Relaxed surfaces of MoAs2S (P-1)

Miller indices refer to the conventional cell with roughly a = 6.2 Å, b = 6.4 Å, c = 8.3 Å, alpha = 78.9°, beta = 93.3°, gamma = 90.0°. A slab's termination, or an adsorbate's site, needn't be the most stable one. Unless it was free, the lattice is the bulk crystal's, which may come from another functional.

A (001) slab (16 As, 8 Mo and 8 S atoms), relaxed in r2SCAN with the first 12 atoms held:
32
Lattice="6.2985 0 0 0.0015 6.2935 0 0 0 29.126" pbc="T T F"
As 2.039 2.507 12.657
As 5.816 2.509 12.652
As 2.665 4.706 13.595
As 5.187 4.705 13.6
S 0.766 1.068 15.526
S 3.931 1.072 15.531
As 2.378 4.139 15.998
As 5.474 4.138 15.999
Mo 2.347 1.735 17.15
Mo 5.5 1.743 17.171
Mo 0.772 5.777 17.317
Mo 3.925 5.785 17.339
S 2.358 0.733 7.248
S 5.495 0.736 7.248
As 0.782 3.841 7.701
As 3.923 3.824 7.777
Mo 0.778 1.396 8.86
Mo 3.926 1.397 8.88
Mo 2.348 5.483 9.114
Mo 5.508 5.482 9.11
As 2.327 3.08 10.18
As 5.53 3.081 10.177
S 0.778 6.165 10.726
S 3.929 6.161 10.727
As 0.786 3.378 18.49
As 3.902 3.379 18.491
S 2.339 0.141 18.96
S 5.504 0.172 18.956
As 1.08 2.798 20.883
As 3.605 2.793 20.885
As 0.321 4.801 22.056
As 4.355 4.797 22.059

A (001) slab (32 As, 16 Mo and 16 S atoms), relaxed in r2SCAN with the first 32 atoms held:
64
Lattice="6.2985 0 0 0.003 12.587 0 0 0 31.0564" pbc="T T F"
Mo 0.779 1.428 11.787
Mo 3.932 1.436 11.809
Mo 0.781 7.722 11.787
Mo 3.934 7.73 11.809
Mo 2.358 5.479 11.976
Mo 5.503 5.471 11.955
Mo 2.359 11.772 11.976
Mo 5.505 11.764 11.955
As 2.327 3.075 13.128
As 5.529 3.075 13.127
As 2.328 9.368 13.128
As 5.53 9.369 13.127
S 0.773 6.142 13.595
S 3.938 6.146 13.6
S 0.775 12.435 13.595
S 3.939 12.439 13.6
As 2.039 2.507 15.531
As 5.816 2.509 15.526
As 2.04 8.801 15.531
As 5.818 8.802 15.526
As 2.665 4.706 16.469
As 5.187 4.705 16.474
As 2.667 11 16.469
As 5.188 10.998 16.474
S 0.766 1.068 18.399
S 3.931 1.072 18.404
S 0.768 7.361 18.399
S 3.932 7.365 18.404
As 2.378 4.139 18.871
As 5.474 4.138 18.873
As 2.379 10.432 18.871
As 5.475 10.432 18.873
As 0.35 8.703 7.067
As 4.383 8.699 7.068
As 1.238 3.911 8.22
As 3.481 3.898 8.224
As 1.102 10.697 8.244
As 3.625 10.692 8.247
S 2.363 0.768 10.171
S 5.497 0.775 10.157
S 5.498 7.039 10.17
S 2.365 7.067 10.169
As 0.827 3.833 10.642
As 3.892 3.833 10.646
As 0.804 10.125 10.639
As 3.921 10.126 10.64
Mo 2.35 1.714 20.018
Mo 2.348 8.032 20.002
Mo 5.501 8.033 20.014
Mo 5.496 1.724 20.051
Mo 0.775 5.808 20.211
Mo 3.922 5.815 20.231
Mo 0.772 12.082 20.207
Mo 3.93 12.091 20.225
As 0.815 3.38 21.365
As 3.872 3.378 21.373
As 0.785 9.671 21.444
As 3.917 9.67 21.448
S 2.34 0.137 21.84
S 2.341 6.47 21.846
S 5.505 0.132 21.86
S 5.506 6.456 21.853
As 1.219 3.323 23.783
As 3.462 3.315 23.791

A (101) slab (24 As, 12 Mo and 12 S atoms), relaxed in r2SCAN:
48
Lattice="6.2985 0 0 1.5691 10.554 0 0 0 27.2609" pbc="T T F"
S 2.366 5.739 7.257
S 5.495 5.732 7.253
As 2.325 9.392 7.331
As 5.538 9.393 7.33
Mo 7.076 7.35 7.923
Mo 3.933 7.389 7.924
As 1.096 2.37 8.171
As 3.621 2.37 8.176
As 0.483 0.268 9.325
As 4.239 0.265 9.325
Mo 2.359 6.002 9.672
Mo 5.501 5.982 9.661
As 0.81 3.922 10.089
As 3.908 3.922 10.087
S 3.937 7.671 10.237
S 7.072 7.664 10.242
S 2.362 1.635 12.2
S 5.496 1.63 12.198
As 5.526 5.378 12.25
As 2.326 5.379 12.252
Mo 0.778 3.312 12.695
Mo 3.93 3.335 12.703
As 2.663 9.017 13.072
As 5.186 9.02 13.076
As 2.038 6.902 14.189
As 5.814 6.899 14.185
Mo 5.5 2.03 14.558
Mo 2.354 2.053 14.566
As 2.375 10.54 15.009
As 5.474 10.54 15.011
S 0.77 3.73 15.061
S 3.935 3.735 15.063
S 7.062 8.248 17.024
S 3.927 8.255 17.019
As 2.323 1.443 17.172
As 5.523 1.443 17.174
Mo 2.342 9.917 17.589
Mo 5.499 9.937 17.6
As 2.649 5.097 17.935
As 5.191 5.1 17.936
As 2.036 2.995 19.09
As 5.809 2.995 19.085
Mo 7.067 8.53 19.337
Mo 3.924 8.569 19.338
As 2.376 6.527 19.93
As 5.462 6.526 19.931
S 2.335 10.18 20.004
S 5.505 10.187 20.007

A (001) slab (32 As, 16 Mo and 16 S atoms), relaxed in r2SCAN:
64
Lattice="6.2985 0 0 0.003 12.587 0 0 0 31.9994" pbc="T T F"
As 0.343 8.74 7.045
As 4.376 8.737 7.05
As 1.096 10.745 8.204
As 3.62 10.743 8.21
S 2.355 0.81 10.124
S 5.495 0.806 10.114
S 2.36 7.069 10.133
S 5.493 7.023 10.156
As 0.779 3.876 10.564
As 3.923 3.872 10.601
As 0.794 10.153 10.592
As 3.92 10.153 10.597
Mo 0.772 1.436 11.749
Mo 0.778 7.72 11.749
Mo 3.929 1.44 11.761
Mo 3.925 7.728 11.772
Mo 2.35 11.813 11.945
Mo 5.505 11.809 11.935
Mo 2.353 5.515 11.995
Mo 5.498 5.514 12.013
As 2.329 3.112 13.066
As 5.522 3.104 13.074
As 2.323 9.395 13.097
As 5.522 9.395 13.102
S 0.782 6.19 13.612
S 3.92 6.196 13.62
S 0.775 12.451 13.575
S 3.931 12.461 13.571
As 2.02 2.504 15.523
As 5.838 2.502 15.527
As 2.04 8.838 15.504
As 5.813 8.837 15.506
As 2.666 4.669 16.495
As 5.191 4.67 16.494
As 2.686 11.003 16.476
As 5.166 11.005 16.472
S 0.775 1.046 18.428
S 3.931 1.056 18.424
S 0.786 7.311 18.379
S 3.924 7.317 18.387
As 2.383 4.112 18.903
As 5.482 4.112 18.897
As 2.377 10.395 18.934
As 5.482 10.403 18.926
Mo 2.353 7.992 20.005
Mo 5.506 7.993 19.986
Mo 2.356 1.694 20.054
Mo 5.499 1.698 20.065
Mo 0.781 5.779 20.228
Mo 0.777 12.067 20.238
Mo 3.928 5.787 20.25
Mo 3.934 12.071 20.25
As 0.786 3.354 21.402
As 3.911 3.354 21.408
As 0.782 9.635 21.398
As 3.927 9.631 21.436
S 5.512 6.484 21.843
S 2.348 0.11 21.876
S 5.507 0.114 21.885
S 2.346 6.438 21.866
As 1.086 2.764 23.789
As 3.61 2.762 23.796
As 0.33 4.77 24.949
As 4.363 4.767 24.955
